Relaxed structures from a DFT study of CCCHCHCCO adsorbed on Mo(111)

They can include metastable forms and reference structures, such as a clean host or a free molecule. Learned potentials proposed many of the starting structures, and made any amorphous part.

A slab (C6H2Mo84O), relaxed in rev-vdW-DF2 with the first 42 atoms held:
93
Lattice="11.7814 0 0 -5.8907 10.203 0 0 0 25" pbc="T T F"
Mo 9.257 0.486 6
Mo 1.683 1.943 6
Mo 5.891 3.401 6
Mo -1.683 4.859 6
Mo 2.525 6.316 6
Mo 6.732 7.774 6
Mo -0.841 9.231 6
Mo 6.732 0.972 6.909
Mo -0.841 2.429 6.909
Mo 3.366 3.887 6.909
Mo 7.574 5.344 6.909
Mo 0 6.802 6.909
Mo 4.208 8.26 6.909
Mo -3.366 9.717 6.909
Mo 0 0 7.818
Mo 4.208 1.458 7.818
Mo 8.415 2.915 7.818
Mo 0.842 4.373 7.818
Mo 5.049 5.83 7.818
Mo -2.525 7.288 7.818
Mo 1.683 8.745 7.818
Mo 9.257 0.486 8.727
Mo 1.683 1.943 8.727
Mo 5.891 3.401 8.727
Mo -1.683 4.859 8.727
Mo 2.525 6.316 8.727
Mo 6.732 7.774 8.727
Mo -0.841 9.231 8.727
Mo 6.732 0.972 9.636
Mo -0.841 2.429 9.636
Mo 3.366 3.887 9.636
Mo 7.574 5.344 9.636
Mo 0 6.802 9.636
Mo 4.208 8.26 9.636
Mo -3.366 9.717 9.636
Mo 0 0 10.545
Mo 4.208 1.458 10.545
Mo 8.415 2.915 10.545
Mo 0.842 4.373 10.545
Mo 5.049 5.83 10.545
Mo -2.525 7.288 10.545
Mo 1.683 8.745 10.545
Mo 9.264 0.492 11.47
Mo 1.678 1.94 11.471
Mo 5.889 3.409 11.464
Mo -1.683 4.849 11.472
Mo 2.524 6.318 11.467
Mo 6.734 7.777 11.458
Mo -0.837 9.236 11.459
Mo 6.735 0.97 12.39
Mo -0.84 2.428 12.411
Mo 3.357 3.883 12.402
Mo 7.579 5.341 12.37
Mo 0.004 6.8 12.389
Mo 4.209 8.25 12.394
Mo -3.365 9.726 12.39
Mo 4.203 1.468 13.292
Mo 8.407 2.917 13.29
Mo 0.832 4.356 13.29
Mo 5.045 5.838 13.289
Mo -2.52 7.275 13.255
Mo 1.681 8.748 13.288
Mo 5.884 10.187 13.314
Mo 5.874 3.389 14.244
Mo 6.799 7.788 14.224
Mo 9.259 0.502 14.259
Mo 1.663 1.985 14.29
Mo -1.651 4.897 14.27
Mo 2.519 6.271 14.271
Mo -0.854 9.236 14.262
Mo 6.736 0.982 15.013
Mo 3.359 3.89 15.049
Mo 7.534 5.285 15.04
Mo 0.06 6.844 15.018
Mo -3.319 9.784 15.024
Mo -0.872 2.402 15.071
Mo 4.116 8.258 15.06
Mo 4.222 1.478 15.762
Mo 8.413 2.914 15.795
Mo 0.812 4.426 15.849
Mo 5.086 5.871 15.787
Mo -2.461 7.39 15.786
Mo 1.657 8.771 15.768
Mo 5.927 10.074 15.795
C 5.907 7.902 16.251
C -1.513 4.058 16.512
C -2.653 5.006 16.541
C 6.955 6.935 16.525
O -0.489 4.218 17.385
C -2.785 5.988 17.605
C -3.844 6.941 17.593
H -2.054 5.998 18.421
H -3.917 7.678 18.4

A slab (C6H2Mo84O), relaxed in rev-vdW-DF2 with the first 42 atoms held:
93
Lattice="11.7814 0 0 -5.8907 10.203 0 0 0 25" pbc="T T F"
Mo 9.257 0.486 6
Mo 1.683 1.943 6
Mo 5.891 3.401 6
Mo -1.683 4.859 6
Mo 2.525 6.316 6
Mo 6.732 7.774 6
Mo -0.841 9.231 6
Mo 6.732 0.972 6.909
Mo -0.841 2.429 6.909
Mo 3.366 3.887 6.909
Mo 7.574 5.344 6.909
Mo 0 6.802 6.909
Mo 4.208 8.26 6.909
Mo -3.366 9.717 6.909
Mo 0 0 7.818
Mo 4.208 1.458 7.818
Mo 8.415 2.915 7.818
Mo 0.842 4.373 7.818
Mo 5.049 5.83 7.818
Mo -2.525 7.288 7.818
Mo 1.683 8.745 7.818
Mo 9.257 0.486 8.727
Mo 1.683 1.943 8.727
Mo 5.891 3.401 8.727
Mo -1.683 4.859 8.727
Mo 2.525 6.316 8.727
Mo 6.732 7.774 8.727
Mo -0.841 9.231 8.727
Mo 6.732 0.972 9.636
Mo -0.841 2.429 9.636
Mo 3.366 3.887 9.636
Mo 7.574 5.344 9.636
Mo 0 6.802 9.636
Mo 4.208 8.26 9.636
Mo -3.366 9.717 9.636
Mo 0 0 10.545
Mo 4.208 1.458 10.545
Mo 8.415 2.915 10.545
Mo 0.842 4.373 10.545
Mo 5.049 5.83 10.545
Mo -2.525 7.288 10.545
Mo 1.683 8.745 10.545
Mo -1.694 4.857 11.432
Mo 9.265 0.488 11.471
Mo 1.688 1.943 11.466
Mo 5.881 3.408 11.464
Mo 2.524 6.318 11.464
Mo 6.736 7.775 11.468
Mo -0.835 9.219 11.467
Mo 6.722 0.968 12.391
Mo -0.828 2.43 12.399
Mo 3.365 3.885 12.391
Mo 7.577 5.337 12.389
Mo 0.002 6.781 12.387
Mo 4.209 8.267 12.392
Mo -3.364 9.709 12.401
Mo 0.017 0.031 13.303
Mo 4.193 1.444 13.293
Mo 8.405 2.905 13.287
Mo 0.826 4.372 13.264
Mo 5.035 5.847 13.304
Mo -2.502 7.273 13.318
Mo 1.679 8.734 13.293
Mo -1.675 4.809 14.207
Mo 2.514 6.26 14.244
Mo 9.231 0.516 14.258
Mo 1.658 1.986 14.283
Mo 5.865 3.41 14.252
Mo 6.764 7.754 14.25
Mo -0.844 9.219 14.274
Mo 6.696 0.99 15.021
Mo 3.396 3.819 15.031
Mo 7.527 5.335 15.022
Mo 4.292 8.374 15.038
Mo -3.358 9.678 15.027
Mo -0.841 2.345 15.139
Mo -0.017 6.844 15.129
Mo 4.196 1.428 15.758
Mo 8.323 2.922 15.757
Mo 4.949 5.863 15.783
Mo -2.484 7.184 15.801
Mo 1.717 8.726 15.788
Mo -5.823 10.193 15.792
Mo 0.869 4.377 15.87
C 3.126 7.07 16.221
C -1.557 4.46 16.33
C 1.805 6.637 16.58
C -0.782 5.577 16.823
O -1.796 3.305 17.021
C 1.496 5.779 17.703
C 0.181 5.301 17.876
H 2.285 5.513 18.412
H -0.05 4.6 18.685
